Relaxed crystal structures

Cs4IrO4 (C2/m), relaxed in r2SCAN+rVV10:
{"group": "C2/m", "cell": {"a": 10.301, "b": 6.684, "c": 6.583, "beta": 107.98}, "sites": [["Cs", "4i", 0.1897, 0, 0.5932], ["Cs", "4i", 0.385, 0, 0.1644], ["Ir", "2a", 0, 0, 0], ["O", "8j", 0.1084, 0.2026, 0.1806]]}

Na4FeO4 (P-1), relaxed in r2SCAN+rVV10:
{"group": "P-1", "cell": {"a": 5.678, "b": 5.685, "c": 8.037, "alpha": 72.54, "beta": 88.26, "gamma": 69.75}, "sites": [["Na", "2i", 0.2084, 0.0988, 0.3645], ["Na", "2i", 0.2249, 0.7549, 0.1629], ["Na", "2i", 0.2659, 0.3007, 0.9831], ["Na", "2i", 0.2773, 0.4541, 0.5672], ["Fe", "2i", 0.2792, 0.9103, 0.7477], ["O", "2i", 0.03, 0.1896, 0.6144], ["O", "2i", 0.0944, 0.7471, 0.8896], ["O", "2i", 0.4739, 0.0707, 0.7979], ["O", "2i", 0.4915, 0.3394, 0.3225]]}

Ti2V4O9 (P-3c1), relaxed in r2SCAN+rVV10:
{"group": "P-3c1", "cell": {"a": 5.011, "c": 13.893}, "sites": [["Ti", "4c", 0, 0, 0.1488], ["V", "4d", "1/3", "2/3", 0.0097], ["V", "4d", "1/3", "2/3", 0.3192], ["O", "6f", 0.3027, 0, 0.25], ["O", "12g", 0.0198, 0.3465, 0.9153]]}

InCrO3 (Pnma), relaxed in r2SCAN+rVV10:
{"group": "Pnma", "cell": {"a": 5.355, "b": 7.536, "c": 5.159}, "sites": [["In", "4c", 0.0615, 0.25, 0.4798], ["Cr", "4a", 0, 0, 0], ["O", "4c", 0.4429, 0.25, 0.6247], ["O", "8d", 0.1954, 0.5657, 0.6916]]}

InCrO3 (R3c), relaxed in r2SCAN+rVV10:
{"group": "R3c", "cell": {"a": 5.252, "c": 13.68}, "sites": [["In", "6a", 0, 0, 0.29], ["Cr", "6a", 0, 0, 0.005], ["O", "18b", 0.0572, 0.3509, 0.0769]]}
